Relaxed structures from a DFT study of Ge on Si's site next to P on Si's site in Si3N4 (P63/m)

They can include metastable forms, forms that only their symmetry keeps from distorting, and reference structures, such as a clean host or a free molecule. Many lattices were held, and may come from another functional. Learned potentials proposed many of the starting structures, and made any amorphous part.

A supercell with the defect (1 Ge, 96 N, 1 P and 70 Si atoms, charge +1), relaxed in r2SCAN:
168
Lattice="0 -13.173 0 11.4082 -6.5865 0 -3.8027 6.5865 11.6245" pbc="T T T"
N 8.632 -15.347 0.723
Si 5.429 -14.696 0.727
Ge 2.45 -14.3 0.713
Si 10.031 -14.325 0.726
N 5.184 -12.975 0.726
N 1.379 -11.191 0.726
N 8.982 -11.194 0.726
Si -0.21 -10.492 0.726
Si 7.388 -10.502 0.726
N 0.003 -8.775 0.723
N 4.832 -8.753 0.728
N 7.618 -8.786 0.711
Si 1.593 -8.1 0.724
Si 9.199 -8.112 0.743
Si 6.234 -7.737 0.727
N 1.393 -6.369 0.719
N 9.043 -6.393 0.72
N 5.192 -4.647 0.728
Si 3.617 -3.95 0.731
N 3.869 -2.251 0.726
N 0.932 -2.23 0.656
N 10.396 -17.584 2.18
Si 7.831 -15.852 2.182
N 6.252 -15.137 2.184
N 9.99 -13.383 2.18
N 2.359 -13.338 2.248
Si 5.177 -12.017 2.181
Si 9.805 -11.666 2.183
Si 2.206 -11.615 2.194
N 3.805 -10.965 2.179
N 6.586 -11.002 2.175
Si 4.018 -9.249 2.179
N 10.031 -8.563 2.185
N 2.432 -8.544 2.175
N 6.216 -6.798 2.183
Si 1.382 -5.437 2.184
Si 9 -5.437 2.18
Si 6.028 -5.076 2.184
N -0.009 -4.409 2.169
N 2.78 -4.411 2.176
N 7.618 -4.397 2.175
Si 0.182 -2.705 2.188
N 8.632 -15.358 3.641
Si 5.399 -14.691 3.63
Si 10.026 -14.329 3.635
N 5.209 -12.967 3.632
N 1.376 -11.175 3.647
N 8.977 -11.205 3.631
Si -0.214 -10.491 3.638
Si 7.391 -10.502 3.632
N -0.001 -8.776 3.631
N 4.822 -8.759 3.635
N 7.606 -8.787 3.631
Si 1.593 -8.107 3.633
Si 9.193 -8.107 3.643
Si 6.226 -7.744 3.636
N 1.408 -6.382 3.633
N 9.022 -6.384 3.633
N 5.18 -4.617 3.628
Si 3.594 -3.911 3.631
N 1.02 -2.19 3.615
N 3.802 -2.191 3.628
Si 2.416 -1.154 3.658
Si 5.182 -12.017 5.086
Si 2.208 -11.648 5.094
N 3.801 -10.978 5.09
N 6.584 -10.997 5.084
Si 4.013 -9.261 5.087
N 2.428 -8.555 5.086
N -1.419 -6.793 5.086
N 6.198 -6.793 5.086
Si 1.381 -5.433 5.086
Si 8.988 -5.433 5.086
Si -1.595 -5.068 5.084
Si 6.012 -5.07 5.084
N -0.002 -4.395 5.079
N 2.783 -4.41 5.083
N 7.604 -4.396 5.09
Si 0.211 -2.68 5.084
Si 7.816 -2.682 5.089
N -1.371 -1.971 5.088
N 6.234 -1.97 5.085
N 2.381 -0.204 5.101
N -1.021 2.178 5.09
N 5.215 -12.969 6.54
N 1.372 -11.201 6.548
N 8.977 -11.199 6.534
Si -0.211 -10.496 6.542
Si 7.392 -10.496 6.536
N -0.003 -8.779 6.543
N 4.82 -8.762 6.54
N 7.607 -8.78 6.539
Si 1.592 -8.106 6.538
Si 9.199 -8.106 6.542
Si -1.386 -7.745 6.533
Si 6.223 -7.743 6.537
N 1.405 -6.382 6.539
N 9.017 -6.381 6.54
N 5.176 -4.614 6.536
Si 3.589 -3.912 6.536
N 1.021 -2.182 6.537
N 3.803 -2.195 6.543
Si 5.392 -1.518 6.53
Si 2.419 -1.155 6.548
N 8.624 -15.361 6.555
Si 5.189 -12.019 7.992
N 3.807 -10.979 8.001
N 6.586 -10.994 7.991
Si 4.015 -9.26 7.994
N 2.425 -8.56 7.994
N -1.453 -6.799 7.986
N 6.192 -6.79 7.989
Si 1.377 -5.433 7.99
Si -1.603 -5.061 7.987
Si 6.005 -5.073 7.985
N -0.006 -4.395 7.99
N 2.781 -4.412 7.991
N 7.601 -4.399 8.005
Si 0.21 -2.677 7.992
Si 7.798 -2.695 7.987
N -1.37 -1.959 7.996
N 6.234 -1.972 7.988
N 2.4 -0.205 7.997
Si -2.419 1.153 7.989
Si 2.214 1.52 7.995
N -1.026 2.185 7.999
Si 7.389 -10.482 9.44
N 4.829 -8.757 9.445
N 7.605 -8.768 9.447
Si 1.592 -8.105 9.445
Si -1.38 -7.729 9.432
Si 6.226 -7.732 9.442
N 1.4 -6.382 9.444
N -2.429 -4.578 9.432
N 5.177 -4.608 9.441
Si 3.584 -3.916 9.443
N 1.027 -2.175 9.442
Si -2.21 -1.514 9.446
Si 5.391 -1.523 9.422
Si 2.426 -1.154 9.446
N -2.407 0.217 9.45
N 5.234 0.195 9.45
Si -0.203 2.671 9.446
N -0.015 -8.78 9.451
N 3.812 -2.199 9.455
N 1.379 1.971 9.451
N -2.825 4.39 9.516
N -1.427 -6.731 10.818
Si 5.197 -12.018 10.897
N 3.814 -10.982 10.897
N 6.592 -10.993 10.896
Si 4.025 -9.264 10.895
N 2.443 -8.553 10.891
N 6.214 -6.772 10.898
Si 1.372 -5.431 10.896
Si 5.984 -5.063 10.895
Si -1.593 -5.012 10.882
N 0.006 -4.372 10.899
N 2.784 -4.42 10.898
N 7.6 -4.33 10.885
Si 0.22 -2.658 10.899
P 7.785 -2.687 10.89
N -1.367 -1.956 10.898
N 6.271 -2.007 10.89
N 2.411 -0.208 10.896
Si -2.404 1.16 10.896
Si 2.225 1.513 10.897
N -1.015 2.176 10.901
